Relaxed structures from a DFT study of Ru on Al's site at the 1/2⟨110⟩ 60° dislocation in Al (Fm-3m)

They can include metastable forms and reference structures, such as a clean host or a free molecule. Learned potentials proposed many of the starting structures, and made any amorphous part.

The defect in the dipole's cell (Al629Ru), relaxed in PBEsol with the first 423 atoms held:
630
Lattice="43.3893 0 -0.7098 1.2841 27.7781 0.7352 0 0 8.5178" pbc="T T T"
Al 25.912 0.876 -0.267
Al 20.826 1.059 -0.305
Al 42.283 10.453 -0.291
Al 39.009 12.646 -0.262
Al 30.989 0.85 -0.162
Al 27.617 3.15 -0.191
Al 22.583 3.271 -0.233
Al 24.313 5.518 -0.17
Al 40.767 8.048 -0.192
Al 37.442 10.248 -0.186
Al 36.067 0.99 -0.058
Al 32.639 3.179 -0.118
Al 37.671 3.33 -0.068
Al 29.294 5.449 -0.14
Al 34.268 5.519 -0.109
Al 39.254 5.678 -0.104
Al 35.867 7.873 -0.133
Al 41.154 1.187 -0.003
Al 42.734 3.523 -0.03
Al 2.209 8.272 0.344
Al 3.698 10.674 0.251
Al 0.896 5.864 0.652
Al 35.736 26.431 0.666
Al 2.873 1.386 0.794
Al 4.491 3.717 0.83
Al 39.265 24.295 0.781
Al 44.328 24.488 0.819
Al 40.845 26.63 0.753
Al 41.233 19.77 0.943
Al 42.745 22.14 0.854
Al 8.019 1.49 0.991
Al 42.991 15.171 1.014
Al 39.718 17.365 1.043
Al 23.372 0.953 1.127
Al 18.273 1.177 1.109
Al 13.153 1.408 1.09
Al 9.747 3.768 1.118
Al 6.125 5.994 1.135
Al 41.42 12.756 1.096
Al 28.449 0.841 1.194
Al 25.104 3.194 1.203
Al 20.053 3.373 1.179
Al 14.944 3.61 1.175
Al 21.814 5.596 1.242
Al 43.195 8.152 1.166
Al 39.868 10.345 1.187
Al 33.527 0.907 1.316
Al 30.129 3.143 1.265
Al 35.153 3.246 1.332
Al 26.805 5.466 1.262
Al 31.78 5.468 1.298
Al 36.758 5.592 1.316
Al 16.768 5.804 1.251
Al 41.759 5.77 1.322
Al 11.492 6.012 1.274
Al 18.676 8.045 1.302
Al 38.322 7.954 1.264
Al 13.914 8.303 1.338
Al 38.609 1.086 1.392
Al 40.196 3.424 1.367
Al 9.278 8.399 1.398
Al 15.6 10.571 1.396
Al 10.841 10.766 1.463
Al 12.485 13.056 1.479
Al 14.131 15.335 1.505
Al 9.285 15.421 1.545
Al 15.8 17.611 1.541
Al 2.543 26.828 1.519
Al 4.59 8.361 1.597
Al 6.091 10.733 1.584
Al 7.673 13.087 1.55
Al 4.438 15.35 1.617
Al 1.169 17.57 1.647
Al 6.042 17.709 1.586
Al 10.927 17.733 1.557
Al 2.744 19.945 1.594
Al 12.593 20.028 1.586
Al 7.667 20.05 1.58
Al 4.342 22.299 1.57
Al 14.298 22.302 1.631
Al 9.317 22.37 1.6
Al 5.97 24.639 1.578
Al 7.621 26.969 1.622
Al 2.851 12.971 1.67
Al 16.026 24.549 1.694
Al 10.992 24.67 1.651
Al 12.698 26.944 1.728
Al 1.298 10.569 1.763
Al 17.784 26.762 1.766
Al 1.9 3.621 2.147
Al 38.295 26.529 2.14
Al 0.314 1.288 2.159
Al 3.465 5.945 2.217
Al 36.709 24.197 2.152
Al 41.802 24.394 2.223
Al 43.389 26.731 2.198
Al 5.437 1.463 2.298
Al 43.678 19.864 2.326
Al 40.24 22.048 2.268
Al 7.12 3.751 2.441
Al 43.83 12.869 2.449
Al 42.132 17.473 2.403
Al 20.826 1.059 2.534
Al 15.714 1.298 2.523
Al 10.59 1.477 2.476
Al 42.283 10.453 2.548
Al 40.58 15.061 2.495
Al 25.912 0.876 2.572
Al 27.617 3.15 2.649
Al 22.583 3.271 2.606
Al 17.508 3.488 2.596
Al 12.357 3.721 2.583
Al 40.767 8.048 2.648
Al 39.009 12.646 2.577
Al 30.989 0.85 2.677
Al 32.639 3.179 2.722
Al 29.294 5.449 2.7
Al 24.312 5.518 2.669
Al 34.268 5.519 2.73
Al 19.304 5.694 2.663
Al 39.254 5.678 2.736
Al 14.176 5.92 2.684
Al 8.78 6.023 2.666
Al 35.867 7.873 2.706
Al 16.274 8.166 2.736
Al 37.442 10.248 2.653
Al 36.067 0.99 2.781
Al 41.154 1.187 2.837
Al 37.671 3.33 2.771
Al 42.734 3.523 2.809
Al 11.592 8.408 2.785
Al 17.988 10.436 2.791
Al 13.221 10.698 2.846
Al 6.946 8.365 2.88
Al 8.466 10.761 2.934
Al 14.886 12.964 2.875
Al 10.078 13.096 2.929
Al 16.541 15.235 2.907
Al 11.711 15.399 2.942
Al 5.264 13.044 3.023
Al 6.861 15.402 2.995
Al 3.602 17.651 3.031
Al 8.484 17.739 2.988
Al 13.367 17.689 2.969
Al 5.204 20.01 3.003
Al 15.051 19.967 3.008
Al 10.131 20.057 3.002
Al 1.852 22.226 2.984
Al 6.83 22.35 3.002
Al 11.806 22.353 3.037
Al 3.457 24.572 2.968
Al 8.481 24.676 3.034
Al 5.082 26.911 2.983
Al 3.698 10.674 3.091
Al 2.017 15.271 3.087
Al 16.796 22.224 3.058
Al 18.557 24.448 3.121
Al 13.506 24.626 3.097
Al 10.161 26.978 3.105
Al 2.209 8.272 3.184
Al 20.337 26.644 3.191
Al 15.237 26.868 3.173
Al 0.896 5.864 3.491
Al 35.736 26.431 3.505
Al 2.873 1.386 3.633
Al 39.265 24.295 3.62
Al 40.845 26.63 3.592
Al 4.491 3.717 3.669
Al 42.745 22.14 3.694
Al 44.328 24.488 3.658
Al 8.019 1.49 3.83
Al 41.233 19.77 3.782
Al 18.273 1.177 3.948
Al 13.153 1.408 3.929
Al 41.42 12.756 3.935
Al 42.991 15.171 3.853
Al 39.718 17.365 3.882
Al 28.449 0.841 4.033
Al 23.372 0.953 3.966
Al 25.104 3.194 4.042
Al 20.053 3.373 4.018
Al 14.944 3.61 4.014
Al 9.747 3.768 3.958
Al 6.125 5.994 3.974
Al 43.195 8.152 4.005
Al 39.868 10.345 4.027
Al 30.129 3.143 4.105
Al 26.805 5.466 4.102
Al 31.78 5.468 4.137
Al 21.814 5.596 4.082
Al 16.768 5.804 4.09
Al 11.492 6.012 4.114
Al 18.676 8.045 4.142
Al 38.322 7.954 4.104
Al 33.527 0.907 4.155
Al 38.609 1.086 4.231
Al 35.153 3.246 4.171
Al 40.196 3.424 4.206
Al 36.758 5.592 4.155
Al 41.759 5.77 4.161
Al 13.914 8.303 4.177
Al 9.278 8.399 4.238
Al 15.6 10.571 4.235
Al 10.841 10.766 4.302
Al 12.485 13.056 4.318
Al 14.131 15.335 4.344
Al 4.59 8.361 4.436
Al 6.091 10.733 4.423
Al 7.673 13.087 4.389
Al 9.285 15.421 4.384
Al 15.8 17.611 4.38
Al 6.042 17.709 4.425
Al 10.927 17.733 4.397
Al 2.744 19.945 4.433
Al 12.593 20.028 4.425
Al 7.667 20.05 4.419
Al 4.342 22.299 4.409
Al 9.317 22.37 4.44
Al 5.97 24.639 4.417
Al 2.543 26.828 4.358
Al 2.851 12.971 4.509
Al 4.438 15.35 4.456
Al 1.169 17.57 4.487
Al 14.298 22.302 4.47
Al 16.026 24.549 4.533
Al 10.992 24.67 4.49
Al 7.621 26.969 4.461
Al 1.298 10.569 4.602
Al 17.784 26.762 4.605
Al 12.698 26.944 4.567
Al 0.314 1.288 4.998
Al 1.9 3.621 4.986
Al 36.709 24.197 4.991
Al 38.295 26.529 4.98
Al 43.389 26.731 5.037
Al 5.437 1.463 5.137
Al 3.465 5.945 5.056
Al 40.24 22.048 5.107
Al 41.802 24.394 5.062
Al 42.132 17.473 5.243
Al 43.678 19.864 5.165
Al 10.59 1.477 5.316
Al 7.12 3.751 5.281
Al 43.83 12.869 5.289
Al 40.58 15.061 5.334
Al 25.912 0.876 5.411
Al 20.826 1.059 5.374
Al 15.714 1.298 5.362
Al 22.583 3.271 5.445
Al 17.508 3.488 5.436
Al 12.357 3.721 5.422
Al 42.283 10.453 5.387
Al 39.009 12.646 5.417
Al 30.989 0.85 5.516
Al 27.617 3.15 5.488
Al 29.294 5.449 5.539
Al 24.312 5.518 5.508
Al 19.304 5.694 5.502
Al 14.176 5.92 5.523
Al 8.78 6.023 5.506
Al 35.867 7.873 5.545
Al 40.767 8.048 5.487
Al 37.442 10.248 5.493
Al 36.067 0.99 5.62
Al 32.639 3.179 5.561
Al 37.671 3.33 5.61
Al 42.734 3.523 5.648
Al 34.268 5.519 5.57
Al 39.254 5.678 5.575
Al 16.274 8.166 5.576
Al 11.592 8.408 5.624
Al 17.988 10.436 5.63
Al 41.154 1.187 5.676
Al 6.946 8.365 5.72
Al 13.221 10.698 5.685
Al 14.886 12.964 5.714
Al 16.541 15.235 5.746
Al 8.466 10.761 5.773
Al 10.078 13.096 5.768
Al 6.861 15.402 5.835
Al 11.711 15.399 5.781
Al 8.484 17.739 5.827
Al 13.367 17.689 5.809
Al 5.204 20.01 5.842
Al 15.051 19.967 5.847
Al 10.131 20.057 5.841
Al 1.852 22.226 5.823
Al 6.83 22.35 5.841
Al 3.457 24.572 5.807
Al 5.082 26.911 5.823
Al 3.698 10.674 5.93
Al 5.264 13.044 5.863
Al 2.017 15.271 5.926
Al 3.602 17.651 5.871
Al 16.796 22.224 5.897
Al 11.806 22.353 5.877
Al 13.506 24.626 5.936
Al 8.481 24.676 5.873
Al 10.161 26.978 5.945
Al 2.209 8.272 6.023
Al 18.557 24.448 5.96
Al 20.337 26.644 6.031
Al 15.237 26.868 6.012
Al 0.896 5.864 6.33
Al 35.736 26.431 6.344
Al 40.845 26.63 6.432
Al 2.873 1.386 6.472
Al 4.491 3.717 6.508
Al 42.745 22.14 6.533
Al 39.265 24.295 6.459
Al 44.328 24.488 6.497
Al 41.233 19.77 6.622
Al 8.019 1.49 6.669
Al 42.991 15.171 6.692
Al 39.718 17.365 6.722
Al 23.372 0.953 6.806
Al 18.273 1.177 6.787
Al 13.153 1.408 6.769
Al 9.747 3.768 6.797
Al 6.125 5.994 6.814
Al 43.195 8.152 6.845
Al 41.42 12.756 6.775
Al 28.449 0.841 6.873
Al 30.129 3.143 6.944
Al 25.104 3.194 6.882
Al 20.053 3.373 6.858
Al 14.944 3.61 6.853
Al 26.805 5.466 6.941
Al 21.814 5.596 6.921
Al 16.768 5.804 6.929
Al 38.322 7.954 6.943
Al 39.868 10.345 6.866
Al 33.527 0.907 6.995
Al 35.153 3.246 7.01
Al 40.196 3.424 7.046
Al 31.78 5.468 6.976
Al 36.758 5.592 6.995
Al 41.759 5.77 7
Al 11.493 6.012 6.953
Al 18.676 8.045 6.981
Al 13.914 8.303 7.016
Al 38.609 1.086 7.071
Al 9.278 8.399 7.077
Al 15.6 10.571 7.074
Al 10.841 10.766 7.142
Al 7.673 13.087 7.228
Al 12.485 13.056 7.157
Al 14.131 15.335 7.183
Al 9.285 15.421 7.223
Al 15.8 17.611 7.219
Al 10.927 17.733 7.236
Al 4.342 22.299 7.248
Al 2.543 26.828 7.197
Al 4.59 8.361 7.275
Al 6.091 10.733 7.262
Al 2.851 12.971 7.348
Al 4.438 15.35 7.295
Al 1.169 17.57 7.326
Al 6.042 17.709 7.265
Al 2.744 19.945 7.273
Al 12.593 20.028 7.264
Al 7.667 20.05 7.258
Al 14.298 22.302 7.31
Al 9.317 22.37 7.279
Al 5.97 24.639 7.256
Al 10.992 24.67 7.33
Al 7.621 26.969 7.301
Al 1.298 10.569 7.442
Al 16.026 24.549 7.372
Al 17.784 26.762 7.445
Al 12.698 26.944 7.406
Al 0.314 1.288 7.838
Al 1.9 3.621 7.826
Al 36.709 24.197 7.831
Al 38.295 26.529 7.819
Al 3.465 5.945 7.895
Al 40.24 22.048 7.947
Al 41.802 24.394 7.901
Al 43.389 26.731 7.876
Al 5.437 1.463 7.977
Al 43.678 19.864 8.005
Al 7.12 3.751 8.12
Al 43.83 12.869 8.128
Al 42.132 17.473 8.082
Al 15.714 1.298 8.202
Al 10.59 1.477 8.155
Al 40.58 15.061 8.174
Al 17.508 3.488 8.275
Al 12.357 3.721 8.262
Al 19.304 5.694 8.341
Al 8.78 6.023 8.345
Al 14.176 5.92 8.362
Al 16.274 8.166 8.415
Al 11.592 8.408 8.464
Al 17.988 10.436 8.47
Al 13.221 10.698 8.524
Al 6.946 8.365 8.559
Al 8.466 10.761 8.613
Al 14.886 12.964 8.553
Al 10.078 13.096 8.607
Al 16.541 15.235 8.586
Al 11.711 15.399 8.621
Al 13.367 17.689 8.648
Al 3.457 24.572 8.647
Al 5.264 13.044 8.702
Al 6.861 15.402 8.674
Al 3.602 17.651 8.71
Al 8.484 17.739 8.667
Al 5.204 20.01 8.681
Al 15.051 19.967 8.687
Al 10.131 20.057 8.68
Al 1.852 22.226 8.663
Al 16.796 22.224 8.737
Al 6.83 22.35 8.681
Al 11.806 22.353 8.716
Al 8.481 24.676 8.713
Al 5.082 26.911 8.662
Al 2.017 15.271 8.766
Al 18.557 24.448 8.8
Al 13.506 24.626 8.776
Al 10.161 26.978 8.784
Al 20.337 26.644 8.87
Al 15.237 26.868 8.852
Al 34.183 12.46 -0.156
Al 26.021 7.794 -0.127
Al 30.944 7.767 -0.12
Al 21.112 7.945 -0.125
Al 27.687 10.11 -0.098
Al 32.567 10.109 -0.125
Al 22.82 10.223 -0.079
Al 29.327 12.43 -0.085
Al 30.983 14.694 -0.095
Al 24.493 12.502 -0.045
Al 26.174 14.833 -0.023
Al 29.318 19.33 0.052
Al 27.092 21.743 0.185
Al 28.84 24.03 0.345
Al 23.665 24.216 0.283
Al 32.462 21.808 0.357
Al 25.46 26.41 0.375
Al 30.582 26.32 0.479
Al 34.114 24.094 0.642
Al 37.713 21.954 0.81
Al 38.171 14.951 1.141
Al 36.389 19.551 1.109
Al 36.597 12.548 1.213
Al 34.902 17.146 1.208
Al 28.478 7.763 1.295
Al 33.406 7.808 1.297
Al 23.563 7.86 1.291
Al 25.254 10.14 1.329
Al 30.124 10.084 1.309
Al 35.008 10.165 1.269
Al 31.76 12.408 1.305
Al 28.528 14.779 1.33
Al 33.362 14.761 1.279
Al 30.1 17.032 1.324
Al 20.395 10.322 1.353
Al 26.91 12.464 1.352
Al 22.076 12.6 1.391
Al 17.28 12.839 1.433
Al 23.76 14.877 1.418
Al 25.456 17.12 1.394
Al 31.632 19.422 1.412
Al 18.944 15.114 1.465
Al 20.64 17.388 1.506
Al 27.045 19.326 1.46
Al 22.348 19.667 1.566
Al 17.506 19.879 1.587
Al 29.807 21.785 1.632
Al 24.407 21.914 1.626
Al 19.303 22.125 1.639
Al 26.256 24.088 1.716
Al 21.1 24.336 1.704
Al 28.019 26.343 1.825
Al 22.898 26.524 1.778
Al 31.478 24.057 1.88
Al 33.167 26.353 2.007
Al 35.143 21.87 2.097
Al 38.801 19.666 2.42
Al 37.309 17.251 2.536
Al 35.759 14.85 2.633
Al 26.018 7.793 2.715
Al 30.941 7.773 2.72
Al 21.111 7.943 2.713
Al 27.686 10.09 2.737
Al 32.565 10.109 2.717
Al 29.327 12.407 2.748
Al 34.176 12.464 2.682
Al 30.917 14.742 2.738
Al 32.499 17.074 2.709
Al 34.006 19.45 2.692
Al 22.815 10.215 2.758
Al 24.482 12.485 2.792
Al 19.674 12.712 2.832
Al 26.123 14.749 2.832
Al 27.782 17.035 2.751
Al 21.34 14.99 2.862
Al 23.038 17.262 2.897
Al 18.228 17.507 2.946
Al 29.33 19.437 2.909
Al 24.742 19.504 2.944
Al 19.946 19.774 3
Al 27.078 21.77 3.029
Al 21.837 22.02 3.049
Al 23.668 24.211 3.128
Al 32.491 21.823 3.196
Al 28.844 24.043 3.184
Al 25.462 26.407 3.213
Al 30.586 26.322 3.316
Al 34.119 24.101 3.481
Al 37.71 21.953 3.651
Al 38.171 14.951 3.981
Al 34.9 17.142 4.047
Al 36.391 19.548 3.95
Al 28.479 7.768 4.138
Al 33.406 7.808 4.137
Al 23.561 7.855 4.131
Al 30.124 10.089 4.15
Al 35.008 10.167 4.108
Al 31.749 12.425 4.143
Al 36.594 12.547 4.051
Al 33.337 14.769 4.114
Al 25.248 10.135 4.17
Al 20.393 10.317 4.193
Al 26.907 12.415 4.196
Al 22.074 12.593 4.233
Al 28.519 14.75 4.212
Al 30.099 17.072 4.209
Al 31.669 19.441 4.247
Al 17.283 12.841 4.272
Al 23.723 14.86 4.26
Al 18.948 15.118 4.307
Al 25.433 17.104 4.278
Al 20.644 17.389 4.346
Al 27.041 19.348 4.345
Al 22.366 19.664 4.404
Al 17.506 19.88 4.425
Al 29.822 21.803 4.474
Al 24.42 21.888 4.46
Al 19.304 22.126 4.479
Al 21.102 24.335 4.543
Al 26.254 24.079 4.561
Al 22.896 26.526 4.617
Al 31.492 24.061 4.72
Al 28.018 26.334 4.665
Al 33.17 26.355 4.847
Al 35.143 21.873 4.937
Al 38.8 19.665 5.262
Al 37.308 17.25 5.375
Al 34.174 12.466 5.521
Al 35.758 14.85 5.466
Al 34.014 19.453 5.537
Al 26.018 7.792 5.553
Al 30.94 7.771 5.559
Al 21.111 7.943 5.553
Al 27.686 10.087 5.584
Al 32.566 10.109 5.551
Al 22.815 10.215 5.601
Al 29.329 12.404 5.595
Al 24.481 12.483 5.635
Al 26.122 14.745 5.637
Al 30.912 14.749 5.603
Al 32.504 17.074 5.551
Al 19.675 12.713 5.672
Al 21.342 14.991 5.71
Al 27.766 17.045 5.742
Al 23.038 17.262 5.743
Al 29.337 19.436 5.708
Al 18.228 17.507 5.786
Al 24.737 19.511 5.822
Al 19.946 19.773 5.834
Al 27.088 21.764 5.88
Al 21.832 22.023 5.889
Al 32.477 21.808 6.04
Al 28.854 24.037 6.028
Al 23.668 24.215 5.959
Al 25.461 26.406 6.054
Al 30.587 26.322 6.157
Al 34.114 24.098 6.321
Al 37.712 21.955 6.491
Al 38.17 14.952 6.819
Al 36.397 19.549 6.793
Al 35.008 10.165 6.947
Al 36.596 12.548 6.891
Al 33.358 14.764 6.95
Al 34.906 17.145 6.887
Al 28.478 7.763 6.978
Al 33.407 7.808 6.976
Al 23.565 7.859 6.971
Al 25.256 10.138 7.011
Al 30.123 10.081 6.992
Al 20.396 10.322 7.033
Al 31.759 12.409 6.98
Al 26.911 12.46 7.041
Al 22.077 12.6 7.074
Al 17.28 12.839 7.111
Al 28.528 14.779 7.089
Al 23.761 14.876 7.104
Al 18.945 15.115 7.149
Al 30.093 17.047 7.086
Al 31.639 19.419 7.089
Al 25.445 17.123 7.162
Al 20.641 17.387 7.187
Al 27.042 19.32 7.225
Al 22.345 19.67 7.24
Al 17.505 19.88 7.264
Al 29.79 21.761 7.33
Al 24.402 21.921 7.294
Al 19.302 22.126 7.317
Al 26.263 24.081 7.401
Al 21.099 24.338 7.383
Al 28.02 26.34 7.506
Al 22.897 26.525 7.456
Al 31.47 24.05 7.554
Al 33.163 26.348 7.687
Al 35.13 21.864 7.777
Al 38.804 19.666 8.102
Al 37.311 17.251 8.214
Al 35.761 14.849 8.308
Al 32.497 17.058 8.39
Al 33.991 19.443 8.374
Al 19.675 12.717 8.51
Al 21.359 14.996 8.546
Ru 27.787 17.018 8.49
Al 23.05 17.276 8.58
Al 18.224 17.508 8.626
Al 24.693 19.573 8.644
Al 19.944 19.775 8.676
Al 21.826 22.026 8.727
